Relaxed structures: Fm-3m Na2Te(111) on F-43m GaSb(110)

5 cells of Na2Te(111) on 4 of GaSb(110), with [1-21] along [1-10]; the film is strained by −2.3% and −4.3% in the plane and +2.3% along its normal. The learned potential PET-MAD placed the film on the substrate, for up to three pairs of terminations. DFT then relaxed up to 6 Å on each side of the interface, with the rest of the substrate held and the rest of the film rigid, and the same atoms of each slab alone.

The interface (44 Ga, 50 Na, 44 Sb and 25 Te atoms), relaxed in r2SCAN+rVV10:
163
Lattice="-8.6404 0 0 -4.3202 -12.2194 0 0 0 57.6" pbc="T T F"
Sb -10.806 -10.483 6.813
Sb -6.486 -10.483 6.813
Sb -6.486 -4.373 6.813
Sb -2.166 -4.373 6.813
Ga -8.648 -11.761 7.593
Ga -4.328 -11.761 7.593
Ga -8.648 -5.651 7.593
Ga -4.328 -5.651 7.593
Ga -10.796 -9.193 9.151
Ga -6.476 -9.193 9.151
Ga -6.476 -3.083 9.151
Ga -2.156 -3.083 9.151
Sb -8.637 -7.652 9.279
Sb -4.317 -7.652 9.279
Sb -8.637 -1.542 9.279
Sb -4.317 -1.542 9.279
Ga -8.637 -12.205 11.422
Ga -4.317 -12.205 11.422
Sb -10.797 -10.667 11.386
Sb -6.477 -10.667 11.386
Ga -8.637 -6.095 11.422
Ga -4.317 -6.095 11.422
Sb -6.477 -4.557 11.386
Sb -2.157 -4.557 11.386
Ga -10.801 -9.165 13.568
Ga -6.48 -9.165 13.568
Sb -8.64 -7.637 13.568
Sb -4.32 -7.637 13.568
Ga -6.48 -3.055 13.568
Ga -2.16 -3.055 13.568
Sb -8.64 -1.527 13.568
Sb -4.32 -1.527 13.568
Sb -10.8 -10.692 15.728
Sb -6.48 -10.692 15.728
Ga -8.64 -6.11 15.728
Ga -4.32 -6.11 15.728
Sb -6.48 -4.582 15.728
Sb -2.16 -4.582 15.728
Ga -4.32 0 15.728
Ga 0 0 15.728
Ga -10.801 -9.165 17.888
Ga -6.48 -9.165 17.888
Sb -8.64 -7.637 17.888
Sb -4.32 -7.637 17.888
Ga -6.48 -3.055 17.888
Ga -2.16 -3.055 17.888
Sb -8.64 -1.527 17.888
Sb -4.32 -1.527 17.888
Sb -10.8 -10.692 20.048
Sb -6.48 -10.692 20.048
Ga -8.64 -6.11 20.048
Ga -4.32 -6.11 20.048
Sb -6.48 -4.582 20.048
Sb -2.16 -4.582 20.048
Ga -4.32 0 20.048
Ga 0 0 20.048
Ga -10.801 -9.165 22.208
Ga -6.48 -9.165 22.208
Sb -8.64 -7.637 22.208
Sb -4.32 -7.637 22.208
Ga -6.48 -3.055 22.208
Ga -2.16 -3.055 22.208
Sb -8.64 -1.527 22.208
Sb -4.32 -1.527 22.208
Ga -8.633 -12.206 24.35
Sb -10.803 -10.687 24.384
Sb -6.475 -10.677 24.376
Ga -8.646 -6.096 24.352
Ga -4.311 -6.112 24.365
Sb -6.475 -4.58 24.372
Sb -2.162 -4.562 24.391
Ga -0.005 -0.003 24.37
Sb -8.639 -7.657 26.504
Sb -4.308 -7.668 26.526
Ga -6.471 -3.071 26.55
Sb -8.643 -1.551 26.537
Sb -4.31 -1.543 26.504
Ga -10.784 -9.216 26.599
Ga -6.478 -9.197 26.582
Ga -2.158 -3.112 26.63
Ga -8.697 -11.792 28.221
Ga -8.648 -5.678 28.22
Ga -4.322 -11.811 28.297
Ga -4.35 -5.703 28.261
Sb -6.519 -10.51 28.887
Sb -6.506 -4.336 28.879
Sb -10.824 -10.437 28.978
Sb -2.175 -4.407 28.975
Na -10.082 -7.39 31.58
Na -1.47 -2.473 31.554
Na -10.062 -12.202 31.708
Na -5.782 -9.689 31.768
Na -5.755 -4.828 31.853
Te -0.001 -0.005 32.545
Te -4.279 -7.284 32.635
Te -8.649 -4.914 32.672
Te -4.291 -2.389 32.699
Te -8.635 -9.762 32.754
Na -7.152 -12.203 33.831
Na -11.5 -9.764 33.817
Na -7.181 -7.319 33.848
Na -2.832 -4.853 33.831
Na -7.2 -2.423 33.811
Na -4.319 -12.207 35.828
Na -4.313 -7.309 35.839
Na -8.642 -4.878 35.849
Na -4.321 -2.421 35.845
Na -8.644 -9.762 35.866
Te -7.182 -12.203 36.97
Te -11.503 -9.759 36.97
Te -7.182 -7.315 36.97
Te -2.862 -4.871 36.97
Te -7.182 -2.427 36.97
Na -10.049 -12.201 38.078
Na -5.728 -9.758 38.078
Na -10.049 -7.314 38.078
Na -5.728 -4.87 38.078
Na -1.408 -2.426 38.078
Na -7.195 -12.203 40.129
Na -11.515 -9.759 40.129
Na -7.195 -7.315 40.129
Na -2.875 -4.871 40.129
Na -7.195 -2.427 40.129
Te -10.063 -12.203 41.236
Te -5.742 -9.759 41.236
Te -10.063 -7.315 41.236
Te -5.742 -4.871 41.236
Te -1.422 -2.427 41.236
Na -12.929 -12.201 42.343
Na -8.608 -9.758 42.343
Na -4.288 -7.314 42.343
Na -8.608 -4.87 42.343
Na -4.288 -2.426 42.343
Na -10.075 -12.203 44.394
Na -5.755 -9.759 44.394
Na -10.075 -7.315 44.394
Na -5.755 -4.871 44.394
Na -1.435 -2.427 44.394
Te -12.943 -12.203 45.501
Te -8.623 -9.759 45.501
Te -4.302 -7.315 45.501
Te -8.623 -4.871 45.501
Te -4.302 -2.427 45.501
Na -7.17 -12.205 46.612
Na -11.49 -9.761 46.612
Na -7.17 -7.317 46.612
Na -2.849 -4.873 46.612
Na -7.17 -2.429 46.612
Na -12.943 -12.198 48.638
Na -8.623 -9.754 48.638
Na -4.303 -7.31 48.638
Na -8.623 -4.866 48.638
Na -4.303 -2.422 48.638
Te -7.172 -12.2 49.795
Te -11.493 -9.757 49.795
Te -7.172 -7.313 49.795
Te -2.852 -4.869 49.795
Te -7.172 -2.425 49.795
Na -10.039 -12.2 50.777
Na -5.718 -9.756 50.777
Na -10.039 -7.312 50.777
Na -5.718 -4.868 50.777
Na -1.398 -2.424 50.777

The strained slab of Fm-3m Na2Te(111) alone (50 Na and 25 Te atoms), relaxed in r2SCAN+rVV10:
75
Lattice="-8.6404 0 0 -4.3202 -12.2194 0 0 0 33.6" pbc="T T F"
Na -10.088 -12.2 7.268
Na -5.77 -9.757 7.278
Na -10.087 -7.314 7.266
Na -5.769 -4.868 7.284
Na -1.445 -2.428 7.262
Te -12.95 -12.202 8.241
Te -8.63 -9.759 8.248
Te -4.308 -7.314 8.247
Te -8.631 -4.869 8.243
Te -4.309 -2.424 8.246
Na -7.172 -12.206 9.4
Na -11.499 -9.759 9.399
Na -7.176 -7.317 9.398
Na -2.856 -4.867 9.399
Na -7.179 -2.428 9.395
Na -4.317 -12.206 11.417
Na -8.639 -9.761 11.417
Na -4.317 -7.317 11.417
Na -8.639 -4.875 11.416
Na -4.318 -2.429 11.418
Te -7.179 -12.204 12.531
Te -11.499 -9.76 12.531
Te -7.179 -7.316 12.531
Te -2.859 -4.872 12.531
Te -7.179 -2.429 12.531
Na -10.045 -12.203 13.639
Na -5.725 -9.759 13.639
Na -10.045 -7.315 13.639
Na -5.725 -4.871 13.639
Na -1.405 -2.427 13.639
Na -7.192 -12.204 15.69
Na -11.512 -9.76 15.69
Na -7.192 -7.316 15.69
Na -2.872 -4.872 15.69
Na -7.192 -2.428 15.69
Te -10.06 -12.204 16.796
Te -5.739 -9.76 16.796
Te -10.06 -7.316 16.796
Te -5.739 -4.872 16.796
Te -1.419 -2.429 16.796
Na -12.926 -12.203 17.904
Na -8.605 -9.759 17.904
Na -4.285 -7.315 17.904
Na -8.605 -4.871 17.904
Na -4.285 -2.427 17.904
Na -10.072 -12.204 19.955
Na -5.752 -9.76 19.955
Na -10.072 -7.316 19.955
Na -5.752 -4.872 19.955
Na -1.432 -2.428 19.955
Te -12.94 -12.204 21.061
Te -8.619 -9.76 21.061
Te -4.299 -7.316 21.061
Te -8.619 -4.872 21.061
Te -4.299 -2.429 21.061
Na -7.166 -12.206 22.173
Na -11.487 -9.762 22.173
Na -7.166 -7.318 22.173
Na -2.846 -4.874 22.173
Na -7.166 -2.43 22.173
Na -12.94 -12.199 24.199
Na -8.62 -9.755 24.199
Na -4.3 -7.311 24.199
Na -8.62 -4.867 24.199
Na -4.3 -2.423 24.199
Te -7.169 -12.202 25.356
Te -11.489 -9.758 25.356
Te -7.169 -7.314 25.356
Te -2.849 -4.87 25.356
Te -7.169 -2.426 25.356
Na -10.036 -12.201 26.338
Na -5.715 -9.757 26.338
Na -10.036 -7.313 26.338
Na -5.715 -4.869 26.338
Na -1.395 -2.425 26.338
